Relaxed crystal structures

Ni14AlSi (P4/mmm), relaxed in r2SCAN:
{"group": "P4/mmm", "cell": {"a": 4.945, "c": 6.954}, "sites": [["Ni", "1a", 0, 0, 0], ["Ni", "1c", 0.5, 0.5, 0], ["Ni", "2e", 0, 0.5, 0.5], ["Ni", "2f", 0, 0.5, 0], ["Ni", "8r", 0.2524, 0.2524, 0.2487], ["Al", "1b", 0, 0, 0.5], ["Si", "1d", 0.5, 0.5, 0.5]]}

Pd14GaSn (P4/mmm), relaxed in r2SCAN:
{"group": "P4/mmm", "cell": {"a": 5.632, "c": 7.624}, "sites": [["Pd", "1a", 0, 0, 0], ["Pd", "1c", 0.5, 0.5, 0], ["Pd", "2e", 0, 0.5, 0.5], ["Pd", "2f", 0, 0.5, 0], ["Pd", "8r", 0.2471, 0.2471, 0.2538], ["Ga", "1b", 0, 0, 0.5], ["Sn", "1d", 0.5, 0.5, 0.5]]}

Ni14AlSn (P4/mmm), relaxed in r2SCAN:
{"group": "P4/mmm", "cell": {"a": 5.037, "c": 7.062}, "sites": [["Ni", "1a", 0, 0, 0], ["Ni", "1c", 0.5, 0.5, 0], ["Ni", "2e", 0, 0.5, 0.5], ["Ni", "2f", 0, 0.5, 0], ["Ni", "8r", 0.2454, 0.2454, 0.2383], ["Al", "1b", 0, 0, 0.5], ["Sn", "1d", 0.5, 0.5, 0.5]]}

Ni14GaSi (P4/mmm), relaxed in r2SCAN:
{"group": "P4/mmm", "cell": {"a": 4.954, "c": 6.949}, "sites": [["Ni", "1a", 0, 0, 0], ["Ni", "1c", 0.5, 0.5, 0], ["Ni", "2e", 0, 0.5, 0.5], ["Ni", "2f", 0, 0.5, 0], ["Ni", "8r", 0.2528, 0.2528, 0.2483], ["Ga", "1b", 0, 0, 0.5], ["Si", "1d", 0.5, 0.5, 0.5]]}

Pd14AlSi (P4/mmm), relaxed in r2SCAN:
{"group": "P4/mmm", "cell": {"a": 5.59, "c": 7.485}, "sites": [["Pd", "1a", 0, 0, 0], ["Pd", "1c", 0.5, 0.5, 0], ["Pd", "2e", 0, 0.5, 0.5], ["Pd", "2f", 0, 0.5, 0], ["Pd", "8r", 0.2521, 0.2521, 0.262], ["Al", "1b", 0, 0, 0.5], ["Si", "1d", 0.5, 0.5, 0.5]]}

Pd14GaSi (P4/mmm), relaxed in r2SCAN:
{"group": "P4/mmm", "cell": {"a": 5.612, "c": 7.443}, "sites": [["Pd", "1a", 0, 0, 0], ["Pd", "1c", 0.5, 0.5, 0], ["Pd", "2e", 0, 0.5, 0.5], ["Pd", "2f", 0, 0.5, 0], ["Pd", "8r", 0.2528, 0.2528, 0.2618], ["Ga", "1b", 0, 0, 0.5], ["Si", "1d", 0.5, 0.5, 0.5]]}

Pd14AlSn (P4/mmm), relaxed in r2SCAN:
{"group": "P4/mmm", "cell": {"a": 5.618, "c": 7.645}, "sites": [["Pd", "1a", 0, 0, 0], ["Pd", "1c", 0.5, 0.5, 0], ["Pd", "2e", 0, 0.5, 0.5], ["Pd", "2f", 0, 0.5, 0], ["Pd", "8r", 0.2466, 0.2466, 0.2543], ["Al", "1b", 0, 0, 0.5], ["Sn", "1d", 0.5, 0.5, 0.5]]}

Ni14GaSn (P4/mmm), relaxed in r2SCAN:
{"group": "P4/mmm", "cell": {"a": 5.041, "c": 7.065}, "sites": [["Ni", "1a", 0, 0, 0], ["Ni", "1c", 0.5, 0.5, 0], ["Ni", "2e", 0, 0.5, 0.5], ["Ni", "2f", 0, 0.5, 0], ["Ni", "8r", 0.2458, 0.2458, 0.2378], ["Ga", "1b", 0, 0, 0.5], ["Sn", "1d", 0.5, 0.5, 0.5]]}
